Relaxed structures: R-3c Al2O3(11-23) on Fm-3m MgS(100)

1 cell of Al2O3(11-23) on 3 of MgS(100), with [01-1-1] along [001]; the film is strained by +2.5% and −3.1% in the plane and +0.4% along its normal. The learned potential PET-MAD placed the film on the substrate, for up to three pairs of terminations. DFT then relaxed up to 6 Å on each side of the interface, with the rest of the substrate held and the rest of the film rigid, and the same atoms of each slab alone.

The interface (32 Al, 21 Mg, 48 O and 21 S atoms), relaxed in r2SCAN+rVV10:
122
Lattice="3.6629 3.6629 0 -7.3259 3.6629 0 0 0 48" pbc="T T F"
S -1.833 1.828 7.189
S -5.496 5.491 7.189
S -1.833 5.491 7.189
Mg -3.666 3.662 7.372
Mg -0.003 3.662 7.372
Mg 3.66 3.662 7.372
Mg -1.832 1.831 9.8
Mg 1.831 1.831 9.8
Mg -1.832 5.494 9.8
S -3.664 3.66 9.88
S -0.001 3.66 9.88
S -3.664 7.323 9.88
Mg 0 0 12.444
S -1.832 1.831 12.444
S 1.832 1.831 12.444
Mg -3.663 3.663 12.444
Mg 0 3.663 12.444
S -1.831 5.494 12.444
S 0 0 15.034
Mg -1.832 1.831 15.034
Mg 1.832 1.831 15.034
S -3.663 3.663 15.034
S 0 3.663 15.034
Mg -1.831 5.494 15.034
Mg 0 0 17.624
S -1.832 1.831 17.624
S 1.831 1.831 17.624
Mg -3.663 3.663 17.624
Mg 0 3.663 17.624
S -1.831 5.494 17.624
S 0.009 0.028 20.188
Mg -1.773 1.764 20.152
S -3.643 3.636 20.159
Mg -1.889 5.542 20.234
Mg 1.838 1.873 20.294
S -0.001 3.653 20.283
Mg -3.766 3.715 22.551
Mg 0.006 3.559 22.832
S -1.764 5.398 22.784
S -1.992 1.88 23.006
S -5.382 5.587 23.088
Mg -3.336 6.534 24.281
Al -1.652 1.875 25.181
O -0.204 2.853 25.521
O -6.147 4.031 25.704
Al 1.452 2.206 25.946
O -4.034 5.38 25.9
O -1.37 5.51 25.859
Al -4.388 3.57 25.973
O 2.093 3.998 25.984
O -2.67 3.027 26.091
Al -1.06 3.993 26.74
Al -2.725 6.101 27.009
O 1.422 2.297 27.838
O -4.696 3.399 27.77
Al 2.136 4.152 27.838
O 0.287 4.57 27.868
O -1.221 2.345 28.059
O -2.365 4.603 28.089
Al -3.047 2.742 28.155
O -3.534 7.193 28.239
Al -5.61 4.467 28.904
Al 0.141 3.02 29.127
O 1.748 3.931 29.771
Al -2.36 4.756 29.939
O -3.078 2.863 29.972
O -4.229 5.122 29.954
O 0.456 1.507 30.181
O -5.732 2.918 30.184
Al -3.936 6.953 30.195
O -0.719 4.097 30.357
Al 0.88 5.017 30.987
Al -4.356 3.581 31.235
O -2.757 4.501 31.865
Al 0.459 1.645 32.027
O -1.407 2.018 32.038
O 3.394 3.428 32.041
O -4.046 2.074 32.269
O 0.754 3.485 32.272
Al -1.112 3.857 32.283
O -5.221 4.665 32.445
Al -3.622 5.584 33.076
Al 2.131 4.148 33.323
O 0.067 1.405 33.954
Al -4.043 2.212 34.115
O -1.108 3.995 34.13
O -2.246 6.247 34.127
O 2.441 2.642 34.357
O -3.748 4.052 34.36
Al -5.614 4.424 34.371
O -2.397 1.569 34.533
Al -0.798 2.489 35.164
Al -2.371 4.715 35.411
O -0.773 5.635 36.042
Al 2.444 2.779 36.204
O 0.578 3.152 36.215
O -5.61 4.563 36.218
O -0.924 0.957 36.448
O -2.061 3.209 36.446
Al 0.873 4.991 36.46
O -3.238 5.796 36.602
Al -5.256 3.071 37.272
Al 0.453 1.641 37.502
O 2.046 2.542 38.166
O -2.803 1.463 38.343
Al -2.097 3.268 38.256
O -3.912 3.764 38.388
Al -3.598 5.611 38.443
O -6.557 3.756 38.485
O -1.762 5.128 38.514
O -0.474 2.639 38.668
Al 1.349 3.453 39.663
Al -0.417 5.536 39.675
Al -6.633 3.849 40.327
O -3.579 5.76 40.297
O -2.49 2.978 40.409
Al -0.752 2.423 40.485
O -1.053 0.665 40.553
O -0.115 4.122 40.649
O 1.024 1.916 40.664
O -5.022 3.124 40.827
Al -3.683 4.166 40.751

The strained slab of R-3c Al2O3(11-23) alone (32 Al and 48 O atoms), relaxed in r2SCAN+rVV10:
80
Lattice="3.6629 3.6629 0 -7.3259 3.6629 0 0 0 28.8" pbc="T T F"
O -0.122 2.961 6.773
Al -1.448 1.913 6.904
O -6.171 4.164 6.937
O -1.367 5.625 6.943
O -4.089 5.41 7.045
Al -4.393 3.656 7.113
O -2.653 3.1 7.204
Al 1.492 2.232 7.265
O 2.104 3.973 7.307
Al -1.059 4.214 7.913
Al -2.83 6.288 7.93
O -4.669 3.437 8.933
O 1.405 2.313 9.111
O 0.279 4.609 9.086
O -1.234 2.301 9.194
Al 2.113 4.112 9.156
O -2.337 4.614 9.245
Al -3.048 2.803 9.344
O -3.529 7.189 9.431
Al -5.6 4.434 10.097
Al 0.103 2.999 10.327
O 1.752 3.934 10.994
Al -2.353 4.772 11.1
O -3.06 2.866 11.163
O -4.222 5.118 11.151
O 0.462 1.507 11.381
O -5.727 2.917 11.384
Al -3.931 6.952 11.395
O -0.714 4.097 11.557
Al 0.886 5.017 12.188
Al -4.351 3.58 12.435
O -2.752 4.5 13.066
Al 0.464 1.644 13.228
O -1.401 2.017 13.239
O 3.399 3.428 13.242
O -4.04 2.074 13.469
O 0.76 3.485 13.472
Al -1.107 3.856 13.483
O -5.216 4.664 13.645
Al -3.616 5.584 14.276
Al 2.136 4.147 14.524
O 0.072 1.404 15.154
Al -4.038 2.212 15.316
O -1.103 3.995 15.33
O -2.24 6.247 15.327
O 2.447 2.641 15.558
O -3.742 4.052 15.561
Al -5.609 4.423 15.572
O -2.392 1.568 15.734
Al -0.792 2.488 16.364
Al -2.366 4.715 16.612
O -0.767 5.634 17.242
Al 2.449 2.779 17.404
O 0.584 3.151 17.415
O -5.604 4.562 17.418
O -0.918 0.956 17.649
O -2.055 3.208 17.646
Al 0.878 4.99 17.66
O -3.233 5.796 17.803
Al -5.25 3.071 18.473
Al 0.459 1.64 18.703
O 2.051 2.541 19.367
O -2.798 1.462 19.544
Al -2.091 3.267 19.457
O -3.907 3.764 19.588
Al -3.593 5.61 19.643
O -6.551 3.755 19.686
O -1.756 5.127 19.715
O -0.469 2.638 19.868
Al 1.355 3.452 20.864
Al -0.412 5.535 20.875
Al -6.628 3.848 21.528
O -3.573 5.759 21.497
O -2.485 2.977 21.61
Al -0.746 2.423 21.685
O -1.048 0.664 21.754
O -0.11 4.121 21.85
O 1.03 1.915 21.865
O -5.016 3.123 22.027
Al -3.677 4.166 21.951
